Relaxed surfaces of HfPb3O8 (P2/c)

Miller indices refer to the conventional cell with roughly a = 10.0 Å, b = 5.9 Å, c = 5.4 Å, beta = 90.2°. A slab's termination, or an adsorbate's site, needn't be the most stable one. Unless it was free, the lattice is the bulk crystal's, which may come from another functional.

A (21-1) slab with H added as an adsorbate (1 H, 6 Hf, 48 O and 18 Pb atoms, net moment 0.8 μB), relaxed in r2SCAN with the first 24 atoms held:
73
Lattice="8.0156 0 0 0.729 12.7818 0 0 0 23.752" pbc="T T F"
O 2.399 8.072 6.205
O 6.01 1.681 6.436
O 3.72 5.312 6.516
O 7.186 8.739 6.554
O 7.983 11.9 6.58
O 2.968 2.364 6.718
O 0.462 5.646 7.062
Pb 6.514 10.597 7.231
O 4.884 12.192 7.228
Pb 2.134 4.183 7.264
Pb 4.04 7.279 7.261
Hf 7.58 0.915 7.372
O 0.226 2.965 7.421
O 4.578 9.474 7.372
Pb 0.788 7.814 7.52
Hf 4.461 1.47 7.617
Pb 6.77 4.484 7.795
Pb 3.15 11.013 7.849
O 5.876 6.472 8.081
O 1.386 0.105 8.231
O 1.42 9.901 8.331
O 5.083 3.409 8.474
O 2.578 7.06 8.812
O 6.318 0.806 8.864
O 2.334 4.111 9.422
O 6.716 10.651 9.381
O 3.674 1.571 9.614
O 8.005 7.921 9.571
O 7.394 4.837 9.845
O 3.619 11.241 9.936
Hf 4.163 3.495 10.328
Pb 6.394 6.754 10.284
Pb 8.576 9.954 10.323
Pb 2.031 0.436 10.365
O 4.84 8.258 10.363
O 0.469 1.973 10.541
O 4.593 5.484 10.688
Hf 0.902 3.966 10.893
Pb 3.028 7.021 10.867
Pb 6.667 0.732 10.96
Pb 5.24 10.308 10.955
O 0.949 11.995 10.997
O 5.684 2.645 11.436
O 2.148 8.973 11.361
O 1.419 5.862 11.659
O 5.798 12.344 11.708
O 2.734 3.32 11.829
O 7.093 9.604 11.897
O 6.791 6.645 12.387
O 2.457 0.427 12.454
O 8.075 4 12.808
O 4.341 10.368 12.944
O 3.686 7.282 13.021
O 7.232 1.041 13.198
Pb 2.665 9.144 13.439
Pb 6.315 3.019 13.478
Hf 0.606 5.975 13.634
O 4.837 4.546 13.8
Pb 4.966 12.439 13.752
Pb 0.934 0.022 13.889
Pb 2.984 3.355 13.927
Hf 5.523 6.559 13.872
O 1.217 10.67 13.93
Pb 7.272 9.63 14.032
O 0.892 7.999 14.053
O 4.554 1.86 14.207
O 2.078 5.065 14.594
O 5.798 8.339 14.71
O 6.634 11.532 14.665
O 7.069 5.731 14.808
O 1.487 2.072 14.932
O 3.318 12.288 15.087
H 2.003 1.644 15.638

A (21-1) slab with H added as an adsorbate (1 H, 6 Hf, 48 O and 18 Pb atoms, net moment 0.7 μB), relaxed in r2SCAN with the first 24 atoms held:
73
Lattice="8.0156 0 0 0.729 12.7818 0 0 0 23.752" pbc="T T F"
O 2.399 8.072 6.205
O 6.01 1.681 6.436
O 3.72 5.312 6.516
O 7.186 8.739 6.554
O 7.983 11.9 6.58
O 2.968 2.364 6.718
O 0.462 5.646 7.062
Pb 6.514 10.597 7.231
O 4.884 12.192 7.228
Pb 2.134 4.183 7.264
Pb 4.04 7.279 7.261
Hf 7.58 0.915 7.372
O 0.226 2.965 7.421
O 4.578 9.474 7.372
Pb 0.788 7.814 7.52
Hf 4.461 1.47 7.617
Pb 6.77 4.484 7.795
Pb 3.15 11.013 7.849
O 5.876 6.472 8.081
O 1.386 0.105 8.231
O 1.42 9.901 8.331
O 5.083 3.409 8.474
O 2.578 7.06 8.812
O 6.318 0.806 8.864
O 2.331 4.119 9.426
O 6.718 10.644 9.377
O 3.667 1.576 9.622
O 8.014 7.914 9.582
O 7.406 4.834 9.847
O 3.623 11.232 9.937
Hf 4.154 3.496 10.342
Pb 6.408 6.737 10.281
O 4.862 8.252 10.346
Pb 8.578 9.957 10.316
Pb 2.035 0.425 10.379
O 0.479 1.981 10.575
O 4.597 5.494 10.734
Hf 0.914 3.951 10.907
Pb 3.051 7.065 10.85
Pb 5.25 10.303 10.942
O 0.947 11.996 10.936
Pb 6.671 0.721 10.96
O 5.682 2.638 11.428
O 2.159 9 11.369
O 1.424 5.911 11.63
O 5.814 12.316 11.711
O 2.741 3.367 11.854
O 7.097 9.568 11.889
O 6.76 6.63 12.423
O 2.471 0.39 12.459
O 7.996 4.11 12.788
O 3.676 7.344 13.019
O 4.43 10.299 12.958
O 7.189 0.988 13.178
Pb 2.634 9.274 13.448
Pb 6.325 2.962 13.471
Hf 0.694 6.018 13.539
Pb 4.986 12.424 13.748
Hf 5.397 6.562 13.796
O 4.891 4.518 13.9
O 1.163 10.769 13.908
Pb 1.002 0.177 14.017
Pb 2.931 3.26 13.995
Pb 7.241 9.632 14.024
O 0.889 8.02 14.051
O 4.581 1.821 14.203
O 2.131 5.13 14.499
O 1.32 2.169 14.743
O 5.875 8.207 14.769
O 6.574 11.469 14.751
O 7.117 5.749 14.934
O 3.368 12.144 15.06
H 7.265 6.195 15.775

A (21-1) slab with H added as an adsorbate (1 H, 6 Hf, 48 O and 18 Pb atoms, net moment 0.9 μB), relaxed in r2SCAN with the first 24 atoms held:
73
Lattice="8.0156 0 0 0.729 12.7818 0 0 0 23.752" pbc="T T F"
O 2.399 8.072 6.205
O 6.01 1.681 6.436
O 3.72 5.312 6.516
O 7.186 8.739 6.554
O 7.983 11.9 6.58
O 2.968 2.364 6.718
O 0.462 5.646 7.062
Pb 6.514 10.597 7.231
O 4.884 12.192 7.228
Pb 2.134 4.183 7.264
Pb 4.04 7.279 7.261
Hf 7.58 0.915 7.372
O 0.226 2.965 7.421
O 4.578 9.474 7.372
Pb 0.788 7.814 7.52
Hf 4.461 1.47 7.617
Pb 6.77 4.484 7.795
Pb 3.15 11.013 7.849
O 5.876 6.472 8.081
O 1.386 0.105 8.231
O 1.42 9.901 8.331
O 5.083 3.409 8.474
O 2.578 7.06 8.812
O 6.318 0.806 8.864
O 2.335 4.112 9.418
O 6.723 10.65 9.377
O 3.671 1.569 9.618
O 8 7.927 9.573
O 7.401 4.835 9.842
O 3.629 11.248 9.93
Pb 2.022 0.44 10.35
Hf 4.155 3.499 10.343
Pb 6.399 6.737 10.289
O 4.843 8.244 10.325
Pb 0.577 9.955 10.315
O 0.475 1.986 10.554
O 4.593 5.485 10.701
Hf 0.92 3.977 10.906
Pb 3.028 7.034 10.882
Pb 5.244 10.273 10.914
O 0.95 11.999 10.933
Pb 6.695 0.744 10.955
O 5.676 2.626 11.432
O 2.153 8.997 11.381
O 1.406 5.884 11.655
O 5.842 12.312 11.699
O 2.74 3.347 11.843
O 7.109 9.617 11.889
O 2.414 0.441 12.437
O 6.771 6.671 12.401
O 8.017 4.035 12.784
O 4.389 10.384 12.89
O 3.714 7.325 13.012
O 7.145 0.961 13.213
Pb 6.311 2.975 13.476
Pb 2.697 9.222 13.458
Hf 0.61 5.955 13.644
Pb 4.913 12.509 13.608
O 4.84 4.493 13.842
Hf 5.501 6.525 13.88
O 1.136 10.746 13.946
Pb 0.982 0.162 14.031
Pb 2.903 3.264 13.987
Pb 7.356 9.504 13.989
O 0.959 7.987 14.063
O 4.565 1.812 14.204
O 2.1 5.076 14.573
O 5.798 8.358 14.706
O 1.344 2.113 14.785
O 7.074 5.781 14.831
O 6.427 11.371 14.865
O 3.407 12.084 15
H 5.834 11.04 15.56

A (21-1) slab with H added as an adsorbate (1 H, 6 Hf, 48 O and 18 Pb atoms, net moment 0.9 μB), relaxed in r2SCAN with the first 24 atoms held:
73
Lattice="8.0156 0 0 0.729 12.7818 0 0 0 23.752" pbc="T T F"
O 2.399 8.072 6.205
O 6.01 1.681 6.436
O 3.72 5.312 6.516
O 7.186 8.739 6.554
O 7.983 11.9 6.58
O 2.968 2.364 6.718
O 0.462 5.646 7.062
Pb 6.514 10.597 7.231
O 4.884 12.192 7.228
Pb 2.134 4.183 7.264
Pb 4.04 7.279 7.261
Hf 7.58 0.915 7.372
O 0.226 2.965 7.421
O 4.578 9.474 7.372
Pb 0.788 7.814 7.52
Hf 4.461 1.47 7.617
Pb 6.77 4.484 7.795
Pb 3.15 11.013 7.849
O 5.876 6.472 8.081
O 1.386 0.105 8.231
O 1.42 9.901 8.331
O 5.083 3.409 8.474
O 2.578 7.06 8.812
O 6.318 0.806 8.864
O 2.325 4.124 9.419
O 6.73 10.633 9.374
O 3.661 1.572 9.615
O 8.011 7.918 9.579
O 7.396 4.833 9.841
O 3.624 11.228 9.935
Hf 4.144 3.503 10.333
Pb 6.399 6.742 10.289
Pb 0.576 9.957 10.324
Pb 2.051 0.418 10.387
O 4.846 8.253 10.362
O 0.503 1.97 10.563
O 4.586 5.489 10.693
Pb 6.697 0.759 10.943
Hf 0.909 3.976 10.907
Pb 3.021 7.029 10.874
Pb 5.255 10.289 10.938
O 0.966 12.003 10.979
O 5.672 2.657 11.409
O 2.167 8.996 11.374
O 5.808 12.348 11.607
O 1.406 5.876 11.659
O 2.729 3.318 11.838
O 7.118 9.629 11.906
O 6.769 6.641 12.395
O 2.496 0.352 12.506
O 8.024 4.029 12.79
O 4.396 10.402 12.948
O 3.673 7.289 13.022
O 7.127 1.034 13.152
Pb 6.276 3.015 13.455
Pb 2.701 9.181 13.454
Hf 0.596 5.973 13.64
Pb 5.098 12.459 13.649
O 4.791 4.492 13.844
Pb 0.931 0.118 13.945
Hf 5.497 6.527 13.879
Pb 2.875 3.235 13.974
O 0.888 8.037 14.049
Pb 7.29 9.607 14.043
O 1.294 10.767 13.988
O 4.554 1.802 14.215
O 2.053 5.034 14.573
O 5.776 8.323 14.686
O 6.678 11.516 14.668
O 1.397 1.982 14.832
O 7.059 5.742 14.817
O 3.503 12.19 15.178
H 2.906 0.072 15.87

A (21-1) slab (6 Hf, 48 O and 18 Pb atoms), relaxed in r2SCAN with the first 24 atoms held:
72
Lattice="8.0156 0 0 0.729 12.7818 0 0 0 23.752" pbc="T T F"
O 2.399 8.072 6.205
O 6.01 1.681 6.436
O 3.72 5.312 6.516
O 7.186 8.739 6.554
O 7.983 11.9 6.58
O 2.968 2.364 6.718
O 0.462 5.646 7.062
Pb 6.514 10.597 7.231
O 4.884 12.192 7.228
Pb 2.134 4.183 7.264
Pb 4.04 7.279 7.261
Hf 7.58 0.915 7.372
O 0.226 2.965 7.421
O 4.578 9.474 7.372
Pb 0.788 7.814 7.52
Hf 4.461 1.47 7.617
Pb 6.77 4.484 7.795
Pb 3.15 11.013 7.849
O 5.876 6.472 8.081
O 1.386 0.105 8.231
O 1.42 9.901 8.331
O 5.083 3.409 8.474
O 2.578 7.06 8.812
O 6.318 0.806 8.864
O 2.33 4.116 9.414
O 6.713 10.649 9.371
O 3.665 1.575 9.608
O 7.997 7.925 9.562
O 7.4 4.84 9.837
O 3.639 11.242 9.924
Hf 4.151 3.495 10.343
Pb 6.397 6.742 10.29
O 4.842 8.254 10.332
Pb 8.568 9.956 10.311
Pb 2.039 0.433 10.374
O 0.48 1.976 10.557
O 4.587 5.489 10.693
Hf 0.917 3.97 10.908
Pb 3.029 7.031 10.878
Pb 5.244 10.29 10.94
O 0.955 11.992 10.918
Pb 6.686 0.722 10.96
O 2.158 9.004 11.327
O 5.682 2.624 11.414
O 1.403 5.89 11.644
O 5.814 12.322 11.689
O 2.737 3.348 11.837
O 7.099 9.598 11.881
O 2.489 0.405 12.44
O 6.766 6.658 12.386
O 8 4.055 12.778
O 4.376 10.345 12.92
O 3.684 7.36 13.019
O 7.207 0.991 13.17
Pb 2.646 9.234 13.401
Pb 6.313 2.98 13.455
Hf 0.607 5.995 13.635
Pb 5.008 12.431 13.731
O 4.843 4.5 13.83
Hf 5.504 6.55 13.879
O 1.217 10.773 13.878
Pb 1.027 0.186 13.99
Pb 2.934 3.282 13.986
O 0.913 8.055 14.023
Pb 7.297 9.649 14.021
O 4.605 1.819 14.188
O 2.102 5.101 14.533
O 1.348 2.152 14.736
O 5.83 8.345 14.673
O 6.624 11.507 14.698
O 7.074 5.786 14.817
O 3.397 12.173 15.046
